Relaxed structures: amorphous Ti65Sr28Y7 oxide

A learned potential made each cell by melting and quenching, and DFT then relaxed it at 0 K.

A cell of the glass, with its volume free (O64Sr11Ti25Y2), relaxed in r2SCAN+rVV10:
102
Lattice="11.0788 0 0 0 11.0788 0 0 0 11.0788" pbc="T T T"
Ti 7.883 7.88 0.012
Ti 9.216 5.036 0.069
O 6.872 2.018 0.386
O 6.102 7.054 0.364
Y 6.7 10.863 0.367
O 5.034 4.301 0.527
O 4.841 9.716 0.528
O 9.182 0.371 0.69
Sr 2.999 5.709 1.011
O 7.461 4.568 1.115
O 0.006 9.135 1.062
O 9.41 6.706 1.19
Ti 3.112 1.915 1.256
O 2.014 3.422 1.292
Y 8.755 2.51 1.432
O 0.866 6.817 1.411
O 8.015 9.248 1.433
O 2.876 8.252 1.527
O 10.399 4.354 1.59
Ti 9.663 10.18 1.86
O 3.122 0.061 1.956
Ti 5.89 3.956 2.167
Ti 4.124 9.46 2.151
O 4.77 2.349 2.334
Ti 1.168 8.544 2.508
Ti 10.598 5.971 2.581
O 6.386 11.069 2.666
O 10.477 2.074 2.774
Ti 0.784 3.234 2.936
O 4.487 5.079 2.882
O 0.435 10.47 2.964
O 7.175 2.718 3.135
O 2.178 1.932 3.161
O 1.058 5.118 3.335
O 5.371 8.826 3.321
O 7.89 7.71 3.353
Ti 7.159 9.397 3.513
O 8.966 10.417 3.543
O 0.049 7.687 3.586
Ti 1.946 0.1 3.676
Ti 5.652 1.311 3.672
O 2.556 9.37 3.711
O 6.662 4.95 3.901
O 9.402 5.369 3.894
Ti 7.937 6.257 4.346
O 4.422 0.593 4.749
Ti 4.655 5.314 4.689
Sr 9.782 1.356 4.906
O 0.641 3.286 4.905
O 5.043 3.354 4.943
O 2.977 5.896 4.964
Ti 6.855 3.379 5.061
O 5.615 6.891 5.227
O 7.037 1.563 5.287
O 1.417 0.548 5.378
Ti 1.184 5.079 5.376
O 7.24 9.491 5.366
Sr 10.124 8.76 5.462
Sr 3.406 8.274 5.672
O 8.359 7.128 5.891
Sr 2.947 2.438 5.993
O 0.016 6.14 6.016
Ti 6.573 7.933 6.353
O 7.384 4.348 6.521
O 1.431 9.355 6.617
O 10.216 0.102 6.916
O 4.568 4.932 6.892
Sr 5.807 0.211 6.964
O 1.949 4.476 7.048
O 5.298 8.938 7.125
Ti 0.912 0.017 7.216
Sr 9.329 5.956 7.812
O 6.818 6.776 7.817
O 10.426 8.08 7.828
Ti 6.076 5.1 7.851
O 2.632 7.218 7.854
O 1.8 1.493 8.02
O 4.625 2.054 8.212
Ti 3.066 5.459 8.182
Ti 1.022 8.401 8.203
O 0.683 10.181 8.884
O 3.622 10.567 8.988
Sr 9.254 10.36 9.09
O 6.887 0.736 9.21
Ti 3.332 1.195 9.213
O 6.631 3.93 9.238
O 4.925 5.821 9.292
Sr 4.867 8.336 9.458
O 2.479 4.913 9.734
Ti 6.047 2.219 9.837
O 1.36 7.905 10.03
O 7.155 9.138 10.005
Sr 0.765 3.338 10.091
O 10.644 5.709 10.092
O 7.996 6.08 10.116
O 9.518 8.324 10.293
O 9.397 3.346 10.525
Ti 6.217 5.4 10.722
O 2.077 1.373 10.799
O 4.468 1.633 10.776
Sr 2.026 10.064 10.93
Ti 10.964 7.369 10.956

A cell of the glass, with its volume free (O64Sr10Ti24Y4), relaxed in r2SCAN+rVV10:
102
Lattice="11.1279 0 0 0 11.1279 0 0 0 11.1279" pbc="T T T"
O 4.887 9.42 0.07
O 9.648 1.037 0.238
Ti 5.284 5.196 0.156
O 7.374 10.475 0.246
Ti 3.746 7.66 0.316
O 6.955 4.856 0.73
O 2.468 9.172 0.664
O 2.544 0.66 0.9
O 3.622 5.79 0.932
O 4.758 3.459 1.007
O 0.234 7.446 0.98
Y 9.126 7.139 1.054
O 7.128 2.124 1.211
Ti 0.621 9.15 1.178
O 7.096 8.024 1.405
O 9.752 9.425 1.59
Y 2.81 3.961 2.038
O 0.751 4.852 1.968
O 4.387 7.871 2.181
Ti 6.309 3.497 2.262
Sr 6.196 10.127 2.527
Ti 2.272 0.5 2.729
Sr 9.512 2.009 2.701
O 1.43 2.141 2.654
O 0.968 10.342 2.712
O 8.272 0.137 2.909
O 5.801 5.385 3.039
O 7.924 3.814 3.118
O 4.031 0.205 3.233
O 9.232 6.139 3.206
Ti 10.91 5.162 3.464
Ti 9.385 10.028 3.484
Ti 5.022 7.107 3.627
O 5.362 2.858 3.667
Ti 7.526 5.532 3.892
O 10.792 3.446 4.226
O 8.064 9.05 4.171
O 2.604 3.793 4.263
O 10.82 8.748 4.331
O 5.105 9.018 4.412
Ti 1.312 2.637 4.59
O 6.767 7.119 4.56
O 10.289 0.104 4.695
O 0.523 6.054 4.73
O 1.831 0.782 4.818
O 3.744 6.805 4.843
O 2.643 9.415 4.82
Ti 0.863 9.987 4.861
Ti 4.28 10.838 5.048
Ti 5.14 3.001 5.528
Ti 6.716 8.994 5.533
O 6.141 10.815 5.518
O 7.818 5.019 5.602
Sr 9.685 7.186 5.74
O 4.16 1.482 5.928
Ti 3.755 8.317 6.071
Sr 2.326 5.343 6.215
O 4.633 4.46 6.345
O 6.688 2.593 6.444
O 1.307 2.99 6.515
O 5.59 8.112 6.732
O 8.31 9.44 6.732
O 0.657 10.087 6.715
O 3.796 10.247 6.793
Ti 8.169 3.686 6.86
Y 9.849 0.047 6.957
O 9.319 2.196 6.995
O 9.991 4.655 7.064
O 2.788 7.494 7.24
Y 2.299 0.827 7.26
Ti 10.915 3.022 7.648
Sr 5.746 0.547 7.834
Sr 5.856 5.973 7.913
O 8.375 7.04 8.009
O 0.279 1.233 8.128
O 7.828 4.418 8.45
O 11.095 6.695 8.448
Ti 8.175 8.875 8.548
O 3.496 2.124 8.635
Ti 9.604 5.78 8.675
Sr 1.318 8.712 8.762
O 6.542 9.336 8.995
O 9.271 10.373 9.029
O 10.889 3.622 9.347
O 2.595 10.795 9.384
O 7.218 1.612 9.526
O 4.908 4.355 9.688
O 2.697 7.239 10.107
Ti 3.943 2.816 10.197
O 8.495 8.343 10.399
Sr 0.778 1.461 10.473
O 9.538 5.681 10.536
O 5.496 6.991 10.543
Sr 8.54 3.425 10.559
O 4.784 0.994 10.688
Sr 1.037 5.528 10.665
O 0.114 10.009 10.757
O 2.382 3.327 10.942
Ti 6.597 8.574 10.911
Ti 3.435 10.631 10.922
Ti 6.616 0.985 11.014
Ti 9.373 10.445 10.981

A cell of the glass, with its volume free (O64Sr11Ti25Y2), relaxed in r2SCAN+rVV10:
102
Lattice="11.0806 0 0 0 11.0806 0 0 0 11.0806" pbc="T T T"
Ti 7.008 4.439 0.126
O 3.953 10.094 0.064
O 1.54 0.818 0.256
Sr 5.81 1.005 0.284
O 8.274 5.789 0.432
O 8.835 8.584 0.419
O 3.987 7.201 0.52
Ti 5.252 8.647 0.554
O 10.562 4.123 1.098
O 5.605 4.947 1.217
Ti 3.747 5.491 1.224
Ti 2.732 11.06 1.348
O 7.458 2.907 1.397
O 1.739 9.19 1.375
Ti 8.314 7.266 1.549
O 6.222 9.965 1.538
O 3.935 1.227 1.72
O 6.361 7.453 1.761
O 9.549 10.767 1.815
Sr 0.067 1.841 1.962
O 10.166 6.902 1.989
O 2.073 6.278 2.131
Ti 9.861 5.139 2.517
Ti 2.537 8.087 2.485
O 4.236 8.779 2.678
O 8.178 5.688 3.021
O 2.063 0.123 3.14
Ti 7.882 2.513 3.094
O 3.834 4.789 3.051
Ti 6.05 8.989 3.135
O 8.081 8.67 3.225
O 9.512 3.141 3.335
Y 6.024 5.521 3.407
O 1.632 3.172 3.476
Ti 9.03 10.19 3.46
O 7.923 0.704 3.648
Ti 1.967 4.887 3.603
O 0.023 5.202 3.83
Sr 3.679 1.975 4.08
O 6.719 3.522 4.088
O 1.955 8.449 4.139
O 10.622 9.618 4.174
O 6.018 7.427 4.467
Ti 1.168 10.365 4.558
O 6.063 9.948 4.673
Sr 10.947 7.225 5.01
O 0.573 0.935 5.263
O 2.159 5.42 5.343
O 5.69 1.354 5.403
Ti 7.37 8.316 5.544
O 8.469 10.006 5.533
Ti 7.271 0.425 5.586
Sr 10.711 3.201 5.562
O 4.655 3.976 5.676
O 8.7 7.265 5.901
Sr 3.972 8.704 5.887
O 8.119 1.997 6.034
Ti 6.335 3.148 5.962
O 1.656 9.98 6.249
O 3.421 0.831 6.486
Ti 3.424 5.05 6.685
Ti 1.534 0.941 6.946
O 4.189 6.591 7.011
O 1.699 2.679 7.083
O 7.026 4.481 7.093
O 10.376 4.993 7.072
O 6.441 8.285 7.098
O 0.252 7.556 7.432
Sr 10.278 9.65 7.369
O 6.799 10.987 7.431
Ti 4.901 0.699 7.55
O 5.924 2.345 7.673
O 10.688 0.923 7.991
Ti 0.45 5.918 8.027
O 4.496 9.879 7.986
O 2.19 5.412 8.186
Sr 8.356 6.255 8.177
O 4.254 4.314 8.35
Sr 8.285 1.744 8.626
Ti 5.978 4.049 8.622
Ti 6.857 9.38 8.608
O 8.444 8.709 8.655
O 1.854 0.166 8.792
O 4.345 0.963 9.24
Y 3.956 6.525 9.314
Ti 3.253 10.065 9.323
O 2.632 8.391 9.381
Sr 2.706 2.85 9.478
O 8.626 3.939 9.728
O 6.242 5.563 9.673
Ti 0.171 0.812 9.757
O 0.314 2.862 9.799
O 10.777 5.86 9.753
O 5.806 8.419 9.946
O 10.605 10.059 9.993
O 6.26 3.034 10.148
O 7.539 10.793 10.053
Ti 10.284 4.167 10.37
O 9.711 1.161 10.756
O 3.128 4.798 10.854
Sr 0.257 7.913 11.01
Ti 9.073 10.414 11.019

A cell of the glass, with its volume free (O61Sr10Ti24Y2), relaxed in r2SCAN+rVV10:
97
Lattice="10.8733 0 0 0 10.8733 0 0 0 10.8733" pbc="T T T"
O 4.736 9.676 0
Ti 3.238 8.445 0.174
O 5.914 1.032 0.326
O 7.268 7.342 0.373
Ti 1.341 5.799 0.846
O 10.229 4.783 0.94
O 2.925 6.767 1.048
Sr 6.938 3.453 1.069
O 2.186 4.304 1.141
O 5.577 5.731 1.248
Ti 6.253 10.084 1.237
Ti 4.257 1.752 1.314
O 2.622 1.154 1.699
O 2.533 9.351 1.678
O 9.115 2.312 1.847
O 7.814 10.694 1.922
Sr 0.004 8.924 1.992
Sr 0.705 2.661 2.231
Ti 6.982 6.84 2.256
O 4.93 0.207 2.429
O 0.557 6.553 2.378
O 7.805 5.175 2.489
Ti 9.601 5.715 2.478
O 6.148 8.701 2.457
O 4.622 2.95 2.6
Y 3.812 5.105 2.558
O 8.813 7.404 2.586
O 10.234 0.185 2.927
Ti 8.494 1.179 3.04
Ti 3.043 10.509 3.038
O 6.874 2.075 3.304
O 2.047 4.359 3.666
O 5.774 6.781 3.869
O 10.196 4.994 4.021
Ti 5.368 1.417 4.102
O 1.453 10.074 4.059
O 3.824 9.228 4.207
O 3.499 1.081 4.352
Ti 6.043 8.902 4.402
Ti 1.109 5.687 4.463
O 2.947 6.713 4.46
Ti 10.718 0.413 4.694
O 0.584 2.039 4.704
O 8.962 1.278 4.876
O 0.508 7.547 4.901
O 7.754 8.817 4.897
O 5.969 10.718 4.918
Ti 2.137 8.536 4.986
O 4.562 4.611 5.07
Ti 4.617 6.484 5.389
Sr 2.566 2.972 5.558
O 5.435 2.225 5.829
Sr 9.74 3.602 5.898
Y 9.457 7.964 5.892
O 5.439 8.181 6.031
O 10.277 10.048 6.015
O 1.111 4.949 6.082
Ti 5.535 3.913 6.52
O 2.213 9.061 6.634
Sr 7.904 10.789 6.601
Sr 3.803 10.862 6.594
O 6.055 5.766 6.707
O 8.828 6.004 6.677
O 3.746 6.78 7.06
O 7.43 3.747 7.234
O 1.536 1.349 7.365
O 4.18 3.784 7.745
O 9.472 1.692 7.81
Ti 7.554 5.717 7.867
Ti 5.073 7.805 7.912
O 8.968 8.786 8.03
Sr 2.083 5.574 8.203
O 5.23 9.624 8.165
O 10.524 3.998 8.417
Sr 0.514 9.813 8.397
Ti 8.071 2.556 8.534
Ti 0.536 2.157 8.594
O 6.742 7.335 8.619
O 6.928 1.148 8.671
O 4.102 0.995 8.948
Ti 3.684 2.743 9.225
O 1.976 3.237 9.317
O 8.875 6.232 9.37
O 6.504 4.9 9.521
Ti 5.6 10.859 9.553
O 4.415 7.188 9.664
Ti 8.416 8.333 9.731
O 0.306 0.978 9.873
Ti 9.981 4.918 9.897
O 2.039 8.657 9.865
O 0.646 5.999 10.006
O 8.645 3.2 10.097
O 7.21 9.821 10.254
Ti 5.927 6.339 10.384
O 9.78 9.008 10.612
Sr 9.017 0.612 10.81
O 4.411 3.09 10.804

A cell of the glass, with its volume free (O62Sr11Ti24Y2), relaxed in r2SCAN+rVV10:
99
Lattice="10.9214 0 0 0 10.9214 0 0 0 10.9214" pbc="T T T"
O 5.396 0.869 0.004
Sr 10.263 3.197 0.046
Ti 6.449 2.24 0.108
Sr 3.189 2.785 0.116
Ti 1.901 10.527 0.283
Ti 3.798 8.086 0.431
O 9.723 5.575 0.494
O 0.227 9.654 0.739
O 8.86 7.959 0.784
O 4.2 4.757 0.979
Ti 6.721 8.064 1.031
O 1.636 1.179 1.25
O 3.164 9.762 1.381
O 1.088 4.237 1.526
O 2.787 7.093 1.577
Sr 9.151 0.156 1.724
O 6.339 2.485 1.934
O 5.228 7.377 1.864
Ti 9.26 6.323 2.147
O 7.175 9.608 2.111
O 9.506 2.391 2.292
Ti 4.171 5.785 2.296
Sr 5.073 10.85 2.396
O 3.786 2.201 2.643
O 0.011 6.542 2.806
O 8.622 4.875 2.935
O 7.833 7.329 3.038
Ti 2.153 1.469 3.056
Sr 1.578 8.59 3.052
Ti 1.048 4.779 3.16
O 0.399 0.182 3.34
Ti 5.552 2.877 3.643
O 5.23 4.83 3.607
O 2.661 5.583 3.564
O 1.49 2.978 3.816
Ti 9.146 3.188 3.781
Ti 7.55 8.925 3.927
O 2.941 0.243 4.228
O 8.684 10.423 4.238
O 5.434 1.136 4.446
O 7.346 3.036 4.423
O 10.566 4.36 4.435
O 5.846 9.164 4.444
Ti 10.464 10.851 4.842
Sr 7.275 5.644 4.921
O 0.334 9.026 5.042
O 9.996 1.942 5.101
O 3.093 8.445 5.195
O 4.479 3.138 5.402
Y 3.731 5.144 5.457
Ti 3.872 1.285 5.644
O 8.236 8.068 5.64
Ti 0.657 3.16 5.668
O 5.287 6.761 5.848
Sr 7.358 1 5.931
Ti 4.803 8.445 5.929
O 2.225 2.123 6.002
O 1.588 4.825 6.099
Ti 1.832 9.613 6.122
O 0.592 0.141 6.372
O 9.06 4.948 6.523
Sr 10.783 6.739 6.557
O 3.227 10.771 6.85
O 6.19 9.456 7.029
O 5.244 1.497 7.244
O 6.474 4.273 7.268
Ti 7.847 8.791 7.273
O 0.481 3.118 7.538
O 8.757 10.368 7.531
O 1.362 8.695 7.57
Ti 8.221 3.953 7.688
O 3.881 4.851 7.67
O 8.438 2.111 7.836
O 4.109 8.183 7.774
Ti 4.922 3.176 7.937
Y 1.542 1.193 8.037
Ti 1.988 4.297 8.115
O 1.613 6.198 8.353
O 3.15 2.706 8.459
O 7.866 7.402 8.474
Ti 2.602 7.717 8.65
Sr 5.629 6.25 8.771
Sr 4.808 10.512 8.87
Ti 8.974 0.728 9.018
O 8.601 4.684 9.321
O 10.659 0.985 9.435
O 10.271 7.443 9.512
O 5.607 3.284 9.664
O 2.632 0.415 9.805
O 1.407 4.032 9.798
Ti 8.663 6.365 10.035
O 3.685 6.812 10.024
O 8.659 10.093 10.135
O 2.289 8.759 10.179
O 8.162 1.698 10.542
Ti 9.905 8.887 10.545
O 5.548 8.831 10.771
Sr 1.204 6.127 10.916
O 7.052 6.477 10.902

A cell of the glass, with its volume free (O64Sr10Ti24Y4), relaxed in r2SCAN+rVV10:
102
Lattice="11.0864 0 0 0 11.0864 0 0 0 11.0864" pbc="T T T"
O 9.671 4.432 0.436
O 0.519 10.489 0.502
Ti 8.868 2.534 0.737
O 4.483 10.141 0.713
O 1.206 4.536 0.823
Ti 5.373 6.758 1.02
O 9.056 0.457 1.138
Sr 1.385 1.804 1.171
O 3.728 5.816 1.312
Ti 1.959 6.388 1.252
O 2.485 8.397 1.442
Sr 5.035 3.575 1.463
Sr 7.379 9.378 1.782
O 7.442 2.304 1.87
O 6.573 5.616 1.902
Ti 10.669 4.54 1.963
O 10.214 2.677 2.14
O 0.138 6.488 2.159
Ti 3.74 9.373 2.247
O 5.168 8.041 2.316
O 2.663 10.869 2.617
Sr 0.557 9.258 2.844
Ti 9.688 0.649 2.981
O 2.978 2.355 3.042
O 5.873 11.062 2.979
O 8.311 7.494 3.236
O 9.339 10.028 3.328
O 0.362 0.746 3.361
O 0.941 4.308 3.393
O 9.404 4.918 3.38
Ti 7.775 5.827 3.387
Ti 6.771 1.584 3.497
O 2.332 6.797 3.466
O 5.78 2.982 3.693
Ti 0.775 6.253 3.961
Ti 2.297 0.746 4.209
O 8.638 1.554 4.243
O 3.943 9.21 4.225
Ti 2.421 3.577 4.273
Sr 4.629 6.824 4.624
Ti 5.505 10.354 4.732
O 6.696 9.088 4.838
O 3.727 4.556 4.903
O 6.871 5.739 4.896
O 11.04 7.684 4.933
Sr 10.362 3.281 5.026
O 1.508 10.19 5.033
O 6.357 0.873 5.288
O 1.663 2.223 5.25
Y 8.704 8.404 5.328
O 3.729 0.432 5.405
O 0.855 5.344 5.633
Sr 5.669 3.664 5.96
Ti 2.965 9.385 5.961
O 9.316 10.298 6.175
O 2.656 7.595 6.358
Y 8.182 0.97 6.494
O 8.162 3.461 6.491
O 9.551 6.191 6.596
O 4.813 9.686 6.634
Ti 0.23 6.754 6.652
O 10.473 1.667 6.9
Y 0.238 10.666 6.854
O 4.801 5.892 7.291
Ti 4.306 0.318 7.408
Ti 8.658 4.83 7.523
O 2.417 10.267 7.468
O 3.398 1.933 7.684
O 8.038 8.299 7.682
O 10.99 8.508 7.693
O 6.054 0.807 7.837
Ti 3.105 6.471 7.868
O 1.23 6.108 8.089
O 7.167 5.352 8.424
O 9.921 3.945 8.531
O 8.553 1.448 8.659
Ti 10.492 2.064 8.683
O 5.549 3.165 8.703
Ti 9.459 8.255 8.743
Sr 5.87 8.652 8.711
Ti 5.354 4.947 8.889
O 11.079 0.201 8.998
O 3.314 4.673 8.968
O 3.652 7.608 9.049
Ti 2.973 2.89 9.122
O 1.168 2.903 9.241
O 4.185 10.623 9.197
Ti 6.913 1.943 9.304
O 9.711 6.609 9.429
Y 0.324 5.122 9.886
Sr 1.962 9.142 9.904
O 9.24 9.441 10.173
O 7.613 3.148 10.507
O 6.348 0.767 10.609
O 10.233 1.868 10.627
O 5.479 5.321 10.604
Ti 4.596 0.408 10.693
Sr 7.91 5.741 10.737
O 1.392 6.893 10.746
Ti 10.176 10.966 10.698
O 3.554 2.011 10.767
O 6.434 7.781 11.027
